Relaxed structures from a DFT study of the aqueous cleavage of the Si-O bond of Si(CH3)3-OSi(OH)3 (a cluster model of a silylated oxide or low-k film) by H2PO4⁻; 3 further explicit waters

They can include metastable forms and fragments. Learned potentials proposed many of the starting structures.

The reactants' complex (3 C, 20 H, 11 O, 1 P and 2 Si atoms, charge -1, singlet), relaxed in B3LYP-D4 in a continuum of water:
37
pbc="F F F"
C 2.894 -0.773 1.818
Si 1.642 0.599 1.673
C 1.334 1.439 3.303
C 2.113 1.821 0.352
O 0.167 -0.094 1.216
Si -0.391 -1.53 0.662
O 0.381 -1.789 -0.758
O -0.124 -2.74 1.736
O -2.005 -1.484 0.514
O -3.319 3.084 -0.494
P -2.328 1.971 -0.49
O -2.801 0.586 -0.899
O -1.735 1.878 1.004
O -1.09 2.386 -1.408
O -2.193 -0.632 -3.204
O 0.292 0.422 -2.503
O -1.001 -3.026 -2.666
H 3.871 -0.365 2.125
H 3.031 -1.291 0.855
H 2.587 -1.518 2.571
H 1.017 0.712 4.068
H 2.251 1.937 3.661
H 0.547 2.205 3.207
H 1.34 2.598 0.24
H 3.062 2.317 0.613
H 2.243 1.322 -0.622
H -0.089 -2.354 -1.437
H 0.788 -3.021 1.901
H -2.377 -0.722 -0.019
H -1.54 -2.232 -2.909
H -1.067 1.159 1.124
H -0.532 1.625 -1.762
H -2.832 -0.437 -3.904
H -2.507 -0.152 -2.39
H -0.474 0.057 -2.997
H -1.637 -3.678 -2.335
H 0.483 -0.281 -1.845

The products' complex (3 C, 20 H, 11 O, 1 P and 2 Si atoms, charge -1, singlet), relaxed in B3LYP-D4 in a continuum of water:
37
pbc="F F F"
C -1.827 3.333 1.203
Si -1.709 1.58 0.593
C -2.689 1.324 -0.968
C -2.194 0.362 1.911
O -0.621 -1.789 -1.261
Si 0.317 -2.842 -0.453
O 1.894 -2.657 -0.884
O 0.23 -2.733 1.173
O -0.281 -4.317 -0.856
O 0.55 2.953 -1.529
P 0.815 1.567 -1.04
O 2.308 1.512 -0.501
O 0.566 0.434 -2.017
O -0.066 1.257 0.271
O 1.112 -0.38 2.221
O 2.329 -1.25 -3.112
O 3.261 -0.707 0.538
H -2.866 3.567 1.49
H -1.518 4.048 0.424
H -1.186 3.485 2.087
H -2.594 0.29 -1.333
H -2.365 2.007 -1.768
H -3.755 1.519 -0.766
H -2.043 -0.674 1.571
H -1.612 0.513 2.835
H -3.261 0.492 2.158
H 2.093 -2.242 -1.77
H 0.545 -1.9 1.608
H 0.034 -5.089 -0.364
H 2.653 0.623 -0.168
H -0.211 -0.917 -1.533
H 0.699 0.277 1.618
H 0.841 -0.132 3.118
H 1.752 -0.516 -2.769
H 3.228 -0.889 -3.117
H 2.705 -0.644 1.344
H 2.865 -1.464 0.049
